Relaxed structures: P63/mmc TaS2(0001) on P-3m1 Ti2O(01-11)

5 cells of TaS2(0001) on 3 of Ti2O(01-11), with [1-100] along [1-213]; the film is strained by +4.4% and −3.4% in the plane and −0.4% along its normal. The learned potential PET-MAD placed the film on the substrate, for up to three pairs of terminations. DFT then relaxed up to 6 Å on each side of the interface, with the rest of the substrate held and the rest of the film rigid, and the same atoms of each slab alone.

The interface (18 O, 20 S, 10 Ta and 36 Ti atoms), relaxed in r2SCAN+rVV10:
84
Lattice="-1.4741 5.4488 0 -8.8444 0 0 0 0 35.84" pbc="T T F"
O -8.841 0.658 6.557
O -5.893 0.658 6.557
O -2.945 0.658 6.557
Ti -7.366 2.073 6.647
Ti -4.418 2.073 6.647
Ti -1.47 2.073 6.647
Ti -8.847 4.588 6.891
Ti -5.899 4.588 6.891
Ti -2.951 4.588 6.891
Ti -8.844 0.844 8.79
Ti -5.895 0.844 8.79
Ti -2.947 0.844 8.79
O -8.846 4.769 8.954
O -5.898 4.769 8.954
O -2.95 4.769 8.954
Ti -7.374 3.26 9.084
Ti -4.426 3.26 9.084
Ti -1.478 3.26 9.084
Ti -8.844 5.127 11.046
Ti -5.896 5.127 11.046
Ti -2.948 5.127 11.046
O -7.37 3.589 11.179
O -4.422 3.589 11.179
O -1.474 3.589 11.179
Ti -8.844 2.044 11.323
Ti -5.896 2.044 11.323
Ti -2.948 2.044 11.323
Ti -7.37 3.937 13.29
Ti -4.422 3.937 13.29
Ti -1.474 3.937 13.29
O -5.886 2.398 13.435
O -8.841 2.4 13.452
O -2.936 2.398 13.46
Ti -7.36 0.872 13.582
Ti -4.401 0.877 13.568
Ti -1.458 0.873 13.582
Ti -5.886 2.744 15.531
Ti -8.844 2.754 15.564
Ti -2.929 2.752 15.607
O -7.355 1.202 15.679
O -4.393 1.208 15.687
O -1.449 1.219 15.755
Ti -7.328 5.096 15.762
Ti -4.388 5.079 15.803
Ti -1.454 5.101 15.842
O -5.84 0.031 17.724
O -8.797 0.014 17.845
Ti -7.347 1.534 17.756
Ti -4.352 1.478 17.76
O -4.456 5.403 17.774
Ti -1.471 1.467 17.885
Ti -5.858 3.916 18.135
Ti -8.683 4.067 18.098
Ti -2.911 4.068 18.318
S -4.345 2.563 19.959
S -1.121 3.425 20.049
S -1.932 0.371 20.181
S -7.503 1.407 20.202
S -6.706 4.602 20.263
Ta -3.831 0.657 21.704
Ta -0.587 1.673 21.749
Ta -2.945 3.913 21.683
Ta -8.586 4.982 21.74
Ta -6.172 2.811 21.773
S -4.262 2.499 23.225
S -1.09 3.545 23.23
S -1.974 0.272 23.26
S -7.539 1.372 23.282
S -6.673 4.67 23.274
S -0.031 0.027 26.212
S -5.633 1.117 26.212
S -2.39 2.207 26.212
S -7.991 3.296 26.212
S -4.748 4.386 26.212
Ta -3.752 0.776 27.75
Ta -0.509 1.866 27.75
Ta -6.111 2.956 27.75
Ta -2.868 4.045 27.75
Ta -8.469 5.135 27.75
S -0.031 0.03 29.303
S -5.632 1.12 29.303
S -2.389 2.21 29.303
S -7.991 3.3 29.303
S -4.748 4.389 29.303

The strained slab of P63/mmc TaS2(0001) alone (20 S and 10 Ta atoms), relaxed in r2SCAN+rVV10:
30
Lattice="-1.4741 5.4488 0 -8.8444 0 0 0 0 22.4" pbc="T T F"
S -1.899 0.324 6.617
S -7.501 1.414 6.617
S -4.258 2.504 6.617
S -1.015 3.593 6.616
S -6.616 4.683 6.617
Ta -3.785 0.676 8.169
Ta -0.543 1.765 8.169
Ta -6.144 2.854 8.169
Ta -2.9 3.944 8.17
Ta -8.502 5.035 8.169
S -1.9 0.327 9.713
S -7.501 1.417 9.713
S -4.259 2.507 9.714
S -1.015 3.596 9.713
S -6.617 4.686 9.713
S -8.852 0.112 12.673
S -5.609 1.202 12.673
S -2.366 2.292 12.673
S -7.967 3.381 12.673
S -4.724 4.471 12.673
Ta -3.728 0.861 14.212
Ta -9.329 1.951 14.212
Ta -6.086 3.04 14.212
Ta -2.843 4.13 14.212
Ta -8.445 5.22 14.212
S -8.851 0.115 15.765
S -5.608 1.205 15.765
S -2.365 2.295 15.765
S -7.966 3.384 15.765
S -4.723 4.474 15.765
